Relaxed surfaces of W7KN18Si6 (C2/m)

Miller indices refer to the conventional cell with roughly a = 5.0 Å, b = 8.7 Å, c = 17.3 Å, beta = 95.5°. A slab's termination, or an adsorbate's site, needn't be the most stable one. Unless it was free, the lattice is the bulk crystal's, which may come from another functional.

A (13-2) slab (5 K, 90 N, 30 Si and 35 W atoms, net moment 6.2 μB), relaxed in r2SCAN with the first 64 atoms held:
160
Lattice="8.6637 0 0 -1.4244 17.675 0 0 0 28.6065" pbc="T T F"
N 1.433 5.859 12.027
N 4.329 5.856 12.014
N 7.23 5.86 12.03
N 0.004 8.274 12.297
N 2.882 8.263 12.299
N 5.775 8.261 12.291
N 2.92 0.738 12.393
N 5.744 0.738 12.393
N -0.001 0.751 12.447
K 1.453 10.908 12.517
N 1.411 3.403 12.641
N 4.331 3.389 12.586
N 7.251 3.403 12.64
N 2.902 13.542 12.737
N 0.024 13.552 12.734
N 5.795 13.554 12.743
N 1.473 15.956 13.006
N 4.34 15.956 13.004
N 7.241 15.96 13.02
Si 1.465 14.314 13.414
Si 4.345 14.312 13.407
Si 7.244 14.313 13.41
W 0.036 17.396 13.508
W 2.907 17.403 13.536
W 5.778 17.395 13.508
W -0.001 2.366 13.732
W 4.331 5.004 13.928
W 1.46 5.012 13.956
W 7.202 5.01 13.956
Si 5.773 8.093 14.05
Si -0.006 8.094 14.054
Si 2.893 8.095 14.057
N -0.003 6.447 14.444
N 2.898 6.451 14.46
N 5.765 6.45 14.457
N 1.443 8.853 14.721
N 4.336 8.865 14.727
N 7.214 8.855 14.73
N 1.412 1.329 14.824
N 7.251 1.329 14.823
N 4.331 1.342 14.878
K 5.785 11.499 14.947
N -0.001 3.981 15.017
N 2.919 3.994 15.07
N 5.743 3.994 15.071
N 1.463 14.145 15.173
N 4.356 14.143 15.164
N 7.234 14.133 15.167
N 0.008 16.547 15.434
N 5.805 16.548 15.437
N 2.909 16.551 15.45
Si 0.013 14.904 15.837
Si 2.912 14.904 15.84
Si 5.797 14.905 15.844
W 2.871 0.311 15.938
W 5.792 0.313 15.938
W 0 0.32 15.966
W 4.331 2.957 16.162
W -0.001 5.595 16.358
W 2.87 5.602 16.386
W 5.792 5.603 16.386
Si 1.441 8.685 16.48
Si 4.326 8.686 16.484
Si 7.225 8.686 16.488
N 1.334 2.299 7.913
N 7.328 2.295 7.914
K 5.79 11.251 8.91
W 1.574 3.583 9.118
W 7.088 3.581 9.117
Si 0 6.775 9.131
Si 2.891 6.905 9.134
Si 5.77 6.898 9.139
W 0.001 1.162 9.167
W 4.331 3.717 9.297
N -0.002 5.054 9.376
N 2.921 5.19 9.41
N 5.743 5.187 9.408
N 1.427 7.53 9.876
N 7.233 7.539 9.873
N 4.332 7.607 9.881
N 1.365 0.13 9.952
N 7.3 0.132 9.956
N 4.331 0.22 10.088
N -0.001 2.731 10.242
N 2.865 2.741 10.352
N 5.797 2.741 10.353
N 1.464 12.912 10.425
N 7.224 12.942 10.373
N 4.366 12.958 10.37
N 0.02 15.382 10.634
N 2.907 15.398 10.644
N 5.797 15.393 10.645
Si 0.013 13.614 10.875
Si 2.911 13.621 10.878
Si 5.798 13.641 10.916
W 1.441 16.722 11.029
W 4.372 16.729 11.031
W 7.241 16.741 11.093
W 4.331 1.673 11.262
W -0.001 4.413 11.497
W 2.861 4.43 11.549
W 5.801 4.431 11.549
Si 1.439 7.528 11.599
Si 4.332 7.547 11.607
Si 7.222 7.545 11.602
N 1.417 7.01 16.867
N 4.336 7.002 16.866
N 7.236 7.006 16.861
N 5.77 9.34 17.116
N 0.002 9.392 17.098
N 2.929 1.929 17.242
N 5.731 1.925 17.24
N 2.888 9.31 17.162
N 0.007 1.922 17.317
N 4.335 4.562 17.491
N 7.266 4.612 17.516
N 1.392 4.633 17.551
N 0.023 14.798 17.591
N 2.902 14.789 17.593
N 5.796 14.799 17.586
K 1.537 12.049 17.731
N 1.466 17.176 17.869
N 4.347 17.167 17.863
N 7.242 17.181 17.888
Si 1.462 15.503 18.289
Si 4.358 15.486 18.294
Si 7.231 15.488 18.3
W 1.469 0.921 18.367
W 4.332 0.916 18.394
W 7.194 0.923 18.36
W -0.007 3.565 18.698
W 4.369 6.283 18.701
W 1.363 6.314 18.776
W 7.237 6.251 18.759
Si 5.772 9.343 18.97
Si -0.012 9.4 18.976
Si 2.888 9.318 19.064
N 5.745 7.532 19.216
N -0.013 7.634 19.155
N 2.904 7.429 19.353
N 1.446 10.01 19.47
N 4.339 9.983 19.514
N 7.196 10.04 19.466
N 4.323 2.491 19.734
N 1.466 2.591 19.699
N 7.175 2.602 19.685
N -0.034 5.157 19.771
N 1.46 15.426 20.015
N 4.36 15.395 20.003
N 7.227 15.394 20.01
N 1.427 0.132 20.446
N 7.221 0.124 20.373
N 4.334 0.11 20.48
W -0.028 1.586 20.711
W 2.902 1.579 20.703
W 5.781 1.565 20.701
K 5.774 11.967 20.721
Si 2.935 16.045 20.768
Si -0.013 16.07 20.755
Si 5.792 16.055 20.95

A (13-2) slab (5 K, 90 N, 30 Si and 35 W atoms, net moment 5.6 μB), relaxed in r2SCAN with the first 77 atoms held:
160
Lattice="8.6637 0 0 -1.4244 17.675 0 0 0 29.7491" pbc="T T F"
Si 0.013 12.538 12.119
Si 2.912 12.538 12.122
Si 5.797 12.539 12.127
W 1.447 15.62 12.221
W 4.368 15.622 12.22
W 7.24 15.629 12.249
W 4.332 0.591 12.444
W -0.001 3.229 12.64
W 2.871 3.236 12.669
W 5.792 3.237 12.668
Si 1.442 6.319 12.762
Si 4.327 6.32 12.767
Si 7.226 6.32 12.77
N 1.434 4.676 13.17
N 4.33 4.673 13.156
N 7.231 4.677 13.173
N 0.004 7.091 13.439
N 2.882 7.08 13.442
N 5.775 7.078 13.434
N 1.496 17.23 13.536
N 4.32 17.23 13.536
N 7.239 17.243 13.59
N 4.332 2.206 13.729
K 1.453 9.725 13.659
N 1.411 2.22 13.783
N 7.251 2.22 13.783
N 0.025 12.369 13.877
N 2.903 12.359 13.879
N 5.795 12.371 13.885
N 1.473 14.773 14.149
N 4.34 14.773 14.146
N 7.241 14.777 14.163
Si 4.345 13.129 14.549
Si 1.465 13.131 14.557
Si 7.244 13.13 14.552
W 0.036 16.213 14.65
W 2.908 16.22 14.679
W 5.778 16.212 14.651
W 0 1.183 14.875
W 1.46 3.829 15.098
W 4.331 3.821 15.07
W 7.202 3.827 15.099
Si -0.005 6.911 15.197
Si 2.894 6.912 15.2
Si 5.773 6.91 15.192
N -0.002 5.264 15.587
N 2.899 5.268 15.603
N 5.765 5.267 15.6
N 1.443 7.67 15.864
N 4.336 7.682 15.87
N 7.214 7.672 15.872
N 1.412 0.146 15.966
N 7.252 0.146 15.966
N 4.332 0.159 16.02
K 5.785 10.316 16.09
N 0 2.798 16.159
N 2.919 2.811 16.213
N 5.743 2.811 16.214
N 1.463 12.963 16.316
N 4.356 12.96 16.307
N 7.234 12.95 16.31
N 0.008 15.364 16.576
N 2.909 15.368 16.593
N 5.805 15.365 16.579
Si 0.013 13.721 16.979
Si 2.912 13.721 16.983
Si 5.797 13.722 16.987
W 1.446 16.803 17.081
W 4.368 16.805 17.081
W 7.239 16.812 17.109
W 4.331 1.774 17.305
W -0.001 4.412 17.501
W 2.87 4.419 17.529
W 5.792 4.42 17.529
Si 1.441 7.502 17.622
Si 4.326 7.503 17.627
Si 7.225 7.503 17.63
W 0 1.973 7.839
Si 4.332 5.137 7.84
W 2.907 1.928 7.907
W 5.756 1.926 7.907
Si 1.444 5.128 7.851
Si 7.219 5.126 7.853
N 4.333 3.401 8.102
N 1.44 3.401 8.156
N 7.222 3.4 8.157
N -0.001 5.79 8.594
N 2.889 5.787 8.595
N 5.774 5.791 8.599
N 1.366 0.973 8.917
N 4.331 1.044 8.906
N 7.297 0.972 8.917
W 1.475 2.629 10.22
W 4.331 2.628 10.22
W 7.189 2.626 10.22
Si 0 5.731 10.324
Si 2.889 5.74 10.326
Si 5.774 5.731 10.332
K 5.785 9.997 10.311
W 7.24 17.654 10.341
N -0.002 4.035 10.709
N 2.895 4.054 10.733
N 5.77 4.051 10.733
N 1.442 6.411 11.016
N 4.333 6.43 11.012
N 7.22 6.417 11.015
N -0.052 16.708 11.121
N 5.868 16.71 11.125
N 0 1.635 11.31
N 2.907 16.762 11.292
N 2.925 1.636 11.372
N 5.738 1.635 11.373
N 1.463 11.836 11.62
N 4.358 11.868 11.569
N 7.233 11.853 11.572
N 0.012 14.28 11.797
N 2.904 14.286 11.837
N 5.806 14.284 11.804
N 1.429 5.752 17.947
N 4.338 5.755 17.948
N 7.222 5.759 17.988
N 5.775 8.141 18.19
N 0.004 8.178 18.178
N 2.883 8.16 18.187
N -0.003 0.727 18.434
N 2.926 0.731 18.377
N 5.738 0.732 18.377
N 4.335 3.285 18.465
N 1.376 3.324 18.61
N 7.293 3.342 18.643
N 0.022 13.618 18.737
N 2.903 13.605 18.738
N 5.797 13.624 18.731
K 1.452 10.343 18.867
N 1.469 15.99 19.019
N 4.342 15.984 19.014
N 7.239 16.003 19.038
W 0.009 2.376 19.403
Si 1.466 14.314 19.427
Si 4.352 14.301 19.419
Si 7.237 14.309 19.422
W 0.047 17.414 19.53
W 2.908 17.415 19.529
W 5.763 17.412 19.527
K 5.683 6.644 20.378
N 4.33 1.328 20.845
N 1.361 1.4 20.832
N 7.296 1.395 20.83
N 4.354 14.248 21.148
N 7.237 14.248 21.151
N 1.467 14.257 21.165
N 0.016 16.644 21.588
N 2.908 16.642 21.638
N 5.796 16.639 21.587
W 2.909 0.443 21.844
W 5.759 0.438 21.844
W -0.005 0.395 21.916
Si 0.011 14.923 21.898
Si 2.921 14.911 21.914
Si 5.795 14.917 21.902
